Relaxed crystal structures

Li6OTe2 (Fm-3m), relaxed in r2SCAN:
{"group": "Fm-3m", "cell": {"a": 8.588}, "sites": [["Li", "24e", 0.2158, 0, 0], ["Te", "8c", 0.25, 0.25, 0.25], ["O", "4a", 0, 0, 0]]}

Na6Pt2O (Fm-3m), relaxed in r2SCAN:
{"group": "Fm-3m", "cell": {"a": 9.015}, "sites": [["Na", "24e", 0.2385, 0, 0], ["Pt", "8c", 0.25, 0.25, 0.25], ["O", "4a", 0, 0, 0]]}

Sr6Pb2O (Fm-3m), relaxed in r2SCAN:
{"group": "Fm-3m", "cell": {"a": 10.596}, "sites": [["Sr", "24e", 0.2434, 0, 0], ["Pb", "8c", 0.25, 0.25, 0.25], ["O", "4a", 0, 0, 0]]}

Ba2OsO6 (Fm-3m), relaxed in r2SCAN:
{"group": "Fm-3m", "cell": {"a": 8.21}, "sites": [["O", "24e", 0.225, 0, 0], ["Ba", "8c", 0.25, 0.25, 0.25], ["Os", "4a", 0, 0, 0]]}

Ba2OsO6 (Fm-3m), relaxed in PBEsol:
{"group": "Fm-3m", "cell": {"a": 8.122}, "sites": [["O", "24e", 0.2278, 0, 0], ["Ba", "8c", 0.25, 0.25, 0.25], ["Os", "4a", 0, 0, 0]]}

Ba2RuO6 (Fm-3m), relaxed in r2SCAN:
{"group": "Fm-3m", "cell": {"a": 8.152}, "sites": [["O", "24e", 0.2268, 0, 0], ["Ba", "8c", 0.25, 0.25, 0.25], ["Ru", "4a", 0, 0, 0]]}

Ra2OsO6 (Fm-3m), relaxed in r2SCAN:
{"group": "Fm-3m", "cell": {"a": 8.4}, "sites": [["O", "24e", 0.2202, 0, 0], ["Ra", "8c", 0.25, 0.25, 0.25], ["Os", "4a", 0, 0, 0]]}

Pb2OsO6 (Fm-3m), relaxed in r2SCAN:
{"group": "Fm-3m", "cell": {"a": 7.916}, "sites": [["O", "24e", 0.2334, 0, 0], ["Pb", "8c", 0.25, 0.25, 0.25], ["Os", "4a", 0, 0, 0]]}

Ba2OsO6 (I4/m), no spin, relaxed in r2SCAN:
{"group": "I4/m", "cell": {"a": 5.8, "c": 8.348}, "sites": [["Os", "2a", 0, 0, 0], ["Ba", "4d", 0, 0.5, 0.25], ["O", "4e", 0, 0, 0.2219], ["O", "8h", 0.2534, 0.1924, 0]]}

Ba2OsO6 (P-3m1), relaxed in r2SCAN:
{"group": "P-3m1", "cell": {"a": 5.689, "c": 4.588}, "sites": [["Ba", "2d", "1/3", "2/3", 0.2813], ["Os", "1a", 0, 0, 0], ["O", "6i", 0.1553, 0.8447, 0.7728]]}

Ba2OsO6 (C2/m), relaxed in r2SCAN:
{"group": "C2/m", "cell": {"a": 10.105, "b": 5.781, "c": 5.926, "beta": 125.7}, "sites": [["Ba", "4i", 0.2474, 0, 0.7469], ["Os", "2a", 0, 0, 0], ["O", "4i", 0.2227, 0, 0.2655], ["O", "8j", 0.0223, 0.2256, 0.8033]]}

Ra2OsO6 (P-3m1), relaxed in r2SCAN:
{"group": "P-3m1", "cell": {"a": 5.808, "c": 4.706}, "sites": [["Ra", "2d", "1/3", "2/3", 0.2812], ["Os", "1a", 0, 0, 0], ["O", "6i", 0.1523, 0.8477, 0.7781]]}

Ra2OsO6 (Pnnm), relaxed in r2SCAN:
{"group": "Pnnm", "cell": {"a": 4.7, "b": 10.153, "c": 5.795}, "sites": [["Ra", "4g", 0.2263, 0.3354, 0], ["Os", "2a", 0, 0, 0], ["O", "4g", 0.2298, 0.8517, 0], ["O", "8h", 0.2187, 0.078, 0.2291]]}
